Relaxed crystal structures

Mn2F5 (P-1), relaxed in r2SCAN+U+rVV10:
{"group": "P-1", "cell": {"a": 5.252, "b": 5.4, "c": 7.469, "alpha": 108.2, "beta": 97.53, "gamma": 109.21}, "sites": [["Mn", "1a", 0, 0, 0], ["Mn", "1g", 0, 0.5, 0.5], ["Mn", "2i", 0.4631, 0.2288, 0.7627], ["F", "2i", 0.1151, 0.8793, 0.7409], ["F", "2i", 0.2059, 0.3781, 0.6473], ["F", "2i", 0.2712, 0.9114, 0.1191], ["F", "2i", 0.2833, 0.3558, 0.0369], ["F", "2i", 0.3256, 0.717, 0.4458]]}

Mn3F8 (P21/c), relaxed in r2SCAN+U+rVV10:
{"group": "P2_1/c", "cell": {"a": 5.685, "b": 4.824, "c": 10.504, "beta": 95.83}, "sites": [["Mn", "2a", 0, 0, 0], ["Mn", "4e", 0.7392, -0.0191, 0.2498], ["F", "4e", 0.2134, 0.2835, 0.0995], ["F", "4e", -0.028, 0.7604, 0.1758], ["F", "4e", 0.7295, 0.1696, 0.0966], ["F", "4e", 0.4601, 0.7288, 0.1804]]}

Mn7F18 (R-3), relaxed in r2SCAN+U+rVV10:
{"group": "R-3", "cell": {"a": 5.243, "c": 40.512}, "sites": [["Mn", "6c", 0, 0, 0.3306], ["Mn", "6c", 0, 0, 0.0584], ["Mn", "6c", 0, 0, 0.2208], ["Mn", "3b", 0, 0, 0.5], ["F", "18f", 0.3171, -0.0144, 0.0278], ["F", "18f", 0.3544, 0.2775, 0.0862], ["F", "18f", 0.9818, 0.3938, 0.1386]]}

Mn12F23 (Pmm2), relaxed in r2SCAN+U+rVV10:
{"group": "Pmm2", "cell": {"a": 6.868, "b": 9.898, "c": 6.816}, "sites": [["Mn", "1a", 0, 0, 0.0411], ["Mn", "2g", 0, 0.3321, 0.009], ["Mn", "1c", 0.5, 0, 0.5115], ["Mn", "2h", 0.5, 0.3329, 0.5099], ["Mn", "2g", 0, 0.1571, 0.5014], ["Mn", "1b", 0, 0.5, 0.5137], ["Mn", "2h", 0.5, 0.1661, 0.0122], ["Mn", "1d", 0.5, 0.5, 0.008], ["F", "1a", 0, 0, 0.7116], ["F", "2g", 0, 0.3313, 0.3163], ["F", "2g", 0, 0.3288, 0.7041], ["F", "1c", 0.5, 0, 0.2069], ["F", "1c", 0.5, 0, 0.816], ["F", "2h", 0.5, 0.3341, 0.205], ["F", "2h", 0.5, 0.3312, 0.8154], ["F", "4i", 0.3026, 0.1662, 0.5081], ["F", "2f", 0.305, 0.5, 0.5125], ["F", "4i", 0.1941, 0.1631, 0.0207], ["F", "2f", 0.195, 0.5, 0.0076]]}

Mn12F23 (Imm2), relaxed in r2SCAN+U+rVV10:
{"group": "Imm2", "cell": {"a": 20.596, "b": 6.604, "c": 6.82}, "sites": [["Mn", "2a", 0, 0, 0.031], ["Mn", "2b", 0, 0.5, -0.002], ["Mn", "4d", 0, 0.2394, 0.4942], ["Mn", "4c", 0.1663, 0, 0.5], ["Mn", "4c", 0.3345, 0, -0.0002], ["Mn", "8e", 0.1667, 0.2496, 0.0002], ["F", "2a", 0, 0, 0.7016], ["F", "2b", 0, 0.5, 0.3065], ["F", "2b", 0, 0.5, 0.6939], ["F", "4c", 0.1684, 0, 0.1952], ["F", "4c", 0.1666, 0, 0.805], ["F", "4c", 0.3353, 0, 0.3053], ["F", "4c", 0.3328, 0, 0.6948], ["F", "8e", 0.1006, 0.2491, 0.4978], ["F", "8e", 0.0647, 0.2455, 0.0102], ["F", "8e", 0.2687, 0.2493, 0.0004]]}

MnF2 (P-31m), relaxed in r2SCAN+U+rVV10:
{"group": "P-31m", "cell": {"a": 5.442, "c": 4.459}, "sites": [["Mn", "1a", 0, 0, 0], ["Mn", "2d", "1/3", "2/3", 0.5], ["F", "6k", 0.3321, 0, 0.2564]]}

Mn12F23 (Imm2), relaxed in r2SCAN+U+rVV10:
{"group": "Imm2", "cell": {"a": 6.869, "b": 19.784, "c": 6.813}, "sites": [["Mn", "2a", 0, 0, 0.031], ["Mn", "4d", 0, 0.1657, -0.0033], ["Mn", "4d", 0, 0.0776, 0.4895], ["Mn", "4d", 0, 0.3332, -0.0005], ["Mn", "2b", 0, 0.5, 0], ["Mn", "4d", 0, 0.2477, 0.4998], ["Mn", "4d", 0, 0.4163, 0.5006], ["F", "2a", 0, 0, 0.7013], ["F", "4d", 0, 0.1642, 0.3038], ["F", "4d", 0, 0.1634, 0.6922], ["F", "4d", 0, 0.333, 0.3053], ["F", "4d", 0, 0.3323, 0.6941], ["F", "2b", 0, 0.5, 0.305], ["F", "2b", 0, 0.5, 0.6951], ["F", "8e", 0.3027, 0.0832, 0.4974], ["F", "8e", 0.3049, 0.2505, 0.4988], ["F", "8e", 0.3057, 0.4186, 0.5091]]}

Mn12F23 (Imm2), relaxed in r2SCAN+rVV10:
{"group": "Imm2", "cell": {"a": 6.837, "b": 19.66, "c": 6.778}, "sites": [["Mn", "2a", 0, 0, 0.034], ["Mn", "4d", 0, 0.1659, -0.0048], ["Mn", "4d", 0, 0.077, 0.4861], ["Mn", "4d", 0, 0.3332, -0.0015], ["Mn", "2b", 0, 0.5, -0.0007], ["Mn", "4d", 0, 0.2472, 0.4988], ["Mn", "4d", 0, 0.4164, 0.4999], ["F", "2a", 0, 0, 0.6986], ["F", "4d", 0, 0.1638, 0.3014], ["F", "4d", 0, 0.1633, 0.6924], ["F", "4d", 0, 0.3327, 0.304], ["F", "4d", 0, 0.3318, 0.6933], ["F", "2b", 0, 0.5, 0.3028], ["F", "2b", 0, 0.5, 0.6956], ["F", "8e", 0.3017, 0.0834, 0.4954], ["F", "8e", 0.3038, 0.2505, 0.4978], ["F", "8e", 0.3052, 0.4192, 0.5095]]}

Mn12F23 (Cmmm), relaxed in r2SCAN+U+rVV10:
{"group": "Cmmm", "cell": {"a": 13.675, "b": 13.773, "c": 9.914}, "sites": [["Mn", "4k", 0, 0, 0.1534], ["Mn", "2d", 0, 0, 0.5], ["Mn", "4l", 0, 0.5, 0.165], ["Mn", "2c", 0.5, 0, 0.5], ["Mn", "8m", 0.25, 0.25, 0.1664], ["Mn", "4f", 0.25, 0.25, 0.5], ["Mn", "4g", 0.2446, 0, 0], ["Mn", "8o", 0.2477, 0, 0.3329], ["Mn", "4i", 0, 0.2466, 0], ["Mn", "8n", 0, 0.2514, 0.3337], ["F", "4g", 0.3989, 0, 0], ["F", "8o", 0.0954, 0, 0.3282], ["F", "8o", 0.4011, 0, 0.3325], ["F", "8p", 0.1527, 0.2523, 0], ["F", "16r", 0.1531, 0.254, 0.333], ["F", "8n", 0, 0.1536, 0.1717], ["F", "8n", 0, 0.3482, 0.1647], ["F", "4j", 0, 0.1529, 0.5], ["F", "4j", 0, 0.3487, 0.5], ["F", "16r", 0.2444, 0.0968, 0.1632], ["F", "8q", 0.2465, 0.0973, 0.5]]}

Mn12F23 (P1), relaxed in r2SCAN+U+rVV10:
{"group": "P1", "cell": {"a": 7.592, "b": 7.827, "c": 9.185, "alpha": 86.43, "beta": 97.08, "gamma": 123.75}, "sites": [["Mn", "1a", 0.8634, 0.8947, 0.158], ["Mn", "1a", 0.0153, 0.203, 0.4497], ["Mn", "1a", 0.9673, 0.7729, 0.502], ["Mn", "1a", 0.6872, 0.5541, 0.7968], ["Mn", "1a", 0.3563, 0.8853, 0.1254], ["Mn", "1a", 0.6376, 0.0967, 0.8444], ["Mn", "1a", 0.309, 0.4364, 0.1719], ["Mn", "1a", 0.5229, 0.2178, 0.4596], ["Mn", "1a", 0.1792, 0.5451, 0.7888], ["Mn", "1a", 0.1298, 0.0922, 0.8452], ["Mn", "1a", 0.8078, 0.4382, 0.1755], ["Mn", "1a", 0.4632, 0.7603, 0.5101], ["F", "1a", 0.5702, 0.2667, 0.6828], ["F", "1a", 0.2315, 0.5985, 0.013], ["F", "1a", 0.0837, 0.0484, 0.6167], ["F", "1a", 0.7602, 0.3849, 0.9532], ["F", "1a", 0.4273, 0.7189, 0.2862], ["F", "1a", 0.6613, 0.9823, 0.0564], ["F", "1a", 0.3227, 0.3154, 0.3855], ["F", "1a", 0.9902, 0.656, 0.718], ["F", "1a", 0.3349, -0.0002, 0.9144], ["F", "1a", 0.6699, 0.6696, 0.5813], ["F", "1a", 0.0027, 0.3348, 0.2481], ["F", "1a", 0.8085, 0.4906, 0.4043], ["F", "1a", 0.4725, 0.8146, 0.7368], ["F", "1a", 0.1413, 0.1511, 0.0734], ["F", "1a", 0.1769, 0.4877, 0.5617], ["F", "1a", 0.5197, 0.1676, 0.2314], ["F", "1a", 0.851, 0.8282, 0.9142], ["F", "1a", 0.2806, 0.8985, 0.4688], ["F", "1a", 0.9463, 0.2261, 0.7979], ["F", "1a", 0.6222, 0.5706, 0.1351], ["F", "1a", 0.7087, 0.0814, 0.4956], ["F", "1a", 0.0488, 0.7554, 0.1753], ["F", "1a", 0.3704, 0.4145, 0.8357]]}
